Relaxed crystal structures

Zr11N15 (C2/m), relaxed in r2SCAN:
{"group": "C2/m", "cell": {"a": 10.741, "b": 3.249, "c": 20.669, "beta": 99.37}, "sites": [["Zr", "2d", 0, 0.5, 0.5], ["Zr", "4i", 0.379, 0, 0.0327], ["Zr", "4i", 0.8067, 0, 0.1575], ["Zr", "4i", 0.5625, 0, 0.231], ["Zr", "4i", 0.3183, 0, 0.3046], ["Zr", "4i", 0.7438, 0, 0.4265], ["N", "2a", 0, 0, 0], ["N", "4i", 0.7597, 0, 0.0559], ["N", "4i", 0.4261, 0, 0.1415], ["N", "4i", 0.1886, 0, 0.2036], ["N", "4i", 0.9361, 0, 0.2614], ["N", "4i", 0.698, 0, 0.3229], ["N", "4i", 0.3639, 0, 0.4092], ["N", "4i", 0.1261, 0, 0.4709]]}

Zr32N43 (C2/m), relaxed in r2SCAN:
{"group": "C2/m", "cell": {"a": 10.712, "b": 3.245, "c": 58.894, "beta": 93.49}, "sites": [["Zr", "4i", 0.3726, 0, 0.0114], ["Zr", "4i", 0.7756, 0, 0.0547], ["Zr", "4i", 0.5169, 0, 0.0803], ["Zr", "4i", 0.4015, 0, 0.1737], ["Zr", "4i", 0.2867, 0, 0.2669], ["Zr", "4i", 0.172, 0, 0.3602], ["Zr", "4i", 0.0573, 0, 0.4534], ["Zr", "4i", 0.2584, 0, 0.1058], ["Zr", "4i", 0.1433, 0, 0.1992], ["Zr", "4i", 0.0285, 0, 0.2924], ["Zr", "4i", 0.9138, 0, 0.3857], ["Zr", "4i", 0.7991, 0, 0.4789], ["Zr", "4i", 0.6597, 0, 0.1481], ["Zr", "4i", 0.5449, 0, 0.2414], ["Zr", "4i", 0.4302, 0, 0.3346], ["Zr", "4i", 0.3155, 0, 0.4279], ["N", "2a", 0, 0, 0], ["N", "4i", 0.7483, 0, 0.0194], ["N", "4i", 0.3986, 0, 0.0492], ["N", "4i", 0.1487, 0, 0.0708], ["N", "4i", 0.8845, 0, 0.0908], ["N", "4i", 0.7695, 0, 0.1839], ["N", "4i", 0.6547, 0, 0.2771], ["N", "4i", 0.54, 0, 0.3703], ["N", "4i", 0.4253, 0, 0.4635], ["N", "4i", 0.6342, 0, 0.1122], ["N", "4i", 0.5194, 0, 0.2054], ["N", "4i", 0.4047, 0, 0.2986], ["N", "4i", 0.29, 0, 0.3918], ["N", "4i", 0.1753, 0, 0.485], ["N", "4i", 0.2836, 0, 0.1422], ["N", "4i", 0.1688, 0, 0.2354], ["N", "4i", 0.0541, 0, 0.3286], ["N", "4i", 0.9394, 0, 0.4218], ["N", "4i", 0.0335, 0, 0.1637], ["N", "4i", 0.9187, 0, 0.2569], ["N", "4i", 0.804, 0, 0.3501], ["N", "4i", 0.6894, 0, 0.4433]]}

Zr32N43 (Cm), relaxed in r2SCAN:
{"group": "Cm", "cell": {"a": 10.663, "b": 3.238, "c": 58.004, "beta": 90.04}, "sites": [["Zr", "2a", 0.3103, 0, 0.9785], ["Zr", "2a", 0.6355, 0, 0.0186], ["Zr", "2a", 0.4059, 0, 0.0481], ["Zr", "2a", 0.569, 0, 0.9519], ["Zr", "2a", 0.147, 0, 0.0751], ["Zr", "2a", 0.8808, 0, 0.1], ["Zr", "2a", 0.2673, 0, 0.143], ["Zr", "2a", 0.0011, 0, 0.1688], ["Zr", "2a", 0.7344, 0, 0.1949], ["Zr", "2a", 0.1213, 0, 0.2376], ["Zr", "2a", 0.8549, 0, 0.2635], ["Zr", "2a", 0.5884, 0, 0.2895], ["Zr", "2a", 0.9755, 0, 0.3322], ["Zr", "2a", 0.709, 0, 0.3582], ["Zr", "2a", 0.4424, 0, 0.3842], ["Zr", "2a", 0.8296, 0, 0.4269], ["Zr", "2a", 0.5631, 0, 0.4529], ["Zr", "2a", 0.2966, 0, 0.4788], ["Zr", "2a", 0.6838, 0, 0.5216], ["Zr", "2a", 0.4172, 0, 0.5476], ["Zr", "2a", 0.1508, 0, 0.5735], ["Zr", "2a", 0.5378, 0, 0.6163], ["Zr", "2a", 0.2713, 0, 0.6422], ["Zr", "2a", 0.0049, 0, 0.6682], ["Zr", "2a", 0.3918, 0, 0.7109], ["Zr", "2a", 0.1253, 0, 0.7369], ["Zr", "2a", 0.8592, 0, 0.7628], ["Zr", "2a", 0.2452, 0, 0.8055], ["Zr", "2a", 0.9787, 0, 0.8315], ["Zr", "2a", 0.7134, 0, 0.8572], ["Zr", "2a", 0.0976, 0, 0.8999], ["Zr", "2a", 0.8329, 0, 0.925], ["N", "2a", 0.0534, 0, 0.0405], ["N", "2a", 0.9286, 0, 0.9598], ["N", "2a", 0.6748, 0, 0.9827], ["N", "2a", 0.4165, 0, 1.0084], ["N", "2a", 0.2882, 0, 0.0177], ["N", "2a", 0.7811, 0, 0.0637], ["N", "2a", 0.2004, 0, 0.938], ["N", "2a", 0.6367, 0, 0.1586], ["N", "2a", 0.5051, 0, 0.084], ["N", "2a", 0.2508, 0, 0.1065], ["N", "2a", 0.8943, 0, 0.1365], ["N", "2a", 0.4906, 0, 0.2532], ["N", "2a", 0.3654, 0, 0.179], ["N", "2a", 0.1076, 0, 0.2009], ["N", "2a", 0.7481, 0, 0.2313], ["N", "2a", 0.3446, 0, 0.348], ["N", "2a", 0.2192, 0, 0.2737], ["N", "2a", 0.9616, 0, 0.2956], ["N", "2a", 0.6022, 0, 0.326], ["N", "2a", 0.1987, 0, 0.4427], ["N", "2a", 0.0734, 0, 0.3684], ["N", "2a", 0.8158, 0, 0.3903], ["N", "2a", 0.4563, 0, 0.4207], ["N", "2a", 0.0529, 0, 0.5374], ["N", "2a", 0.9275, 0, 0.4631], ["N", "2a", 0.6699, 0, 0.485], ["N", "2a", 0.3104, 0, 0.5154], ["N", "2a", 0.907, 0, 0.6321], ["N", "2a", 0.7816, 0, 0.5578], ["N", "2a", 0.524, 0, 0.5797], ["N", "2a", 0.1646, 0, 0.6101], ["N", "2a", 0.7611, 0, 0.7268], ["N", "2a", 0.6357, 0, 0.6525], ["N", "2a", 0.3781, 0, 0.6744], ["N", "2a", 0.0188, 0, 0.7048], ["N", "2a", 0.6154, 0, 0.8215], ["N", "2a", 0.4897, 0, 0.7473], ["N", "2a", 0.232, 0, 0.7691], ["N", "2a", 0.8731, 0, 0.7995], ["N", "2a", 0.4742, 0, 0.9159], ["N", "2a", 0.3426, 0, 0.842], ["N", "2a", 0.0847, 0, 0.864], ["N", "2a", 0.7286, 0, 0.894]]}

Zr32N43 (C2/m), relaxed in r2SCAN:
{"group": "C2/m", "cell": {"a": 17.625, "b": 3.248, "c": 35.954, "beta": 88.37}, "sites": [["Zr", "4i", 0.8091, 0, 0.0296], ["Zr", "4i", 0.6285, 0, 0.0462], ["Zr", "4i", 0.4479, 0, 0.063], ["Zr", "4i", 0.0664, 0, 0.1221], ["Zr", "4i", 0.8858, 0, 0.1389], ["Zr", "4i", 0.7052, 0, 0.1554], ["Zr", "4i", 0.3234, 0, 0.2148], ["Zr", "4i", 0.1426, 0, 0.2313], ["Zr", "4i", 0.962, 0, 0.2482], ["Zr", "4i", 0.5808, 0, 0.3072], ["Zr", "4i", 0.4003, 0, 0.3243], ["Zr", "4i", 0.2195, 0, 0.3405], ["Zr", "4i", 0.8376, 0, 0.3999], ["Zr", "4i", 0.6571, 0, 0.4171], ["Zr", "4i", 0.477, 0, 0.4338], ["Zr", "4i", 0.0991, 0, 0.492], ["N", "4i", 0.3825, 0, 0.0142], ["N", "4i", 0.2145, 0, 0.0341], ["N", "4i", 0.0426, 0, 0.0584], ["N", "4i", 0.8746, 0, 0.0784], ["N", "4i", 0.6397, 0, 0.1066], ["N", "4i", 0.4717, 0, 0.1266], ["N", "4i", 0.2998, 0, 0.1509], ["N", "4i", 0.1318, 0, 0.1708], ["N", "4i", 0.8967, 0, 0.1992], ["N", "4i", 0.7287, 0, 0.219], ["N", "4i", 0.5568, 0, 0.2432], ["N", "4i", 0.3887, 0, 0.2636], ["N", "4i", 0.1541, 0, 0.2913], ["N", "4i", 0.9861, 0, 0.3116], ["N", "4i", 0.8148, 0, 0.3361], ["N", "4i", 0.6464, 0, 0.3553], ["N", "4i", 0.4117, 0, 0.3847], ["N", "4i", 0.2429, 0, 0.4037], ["N", "4i", 0.0683, 0, 0.4282], ["N", "4i", 0.9026, 0, 0.4485], ["N", "4i", 0.6638, 0, 0.475], ["N", "2d", 0.5, 0, 0.5]]}
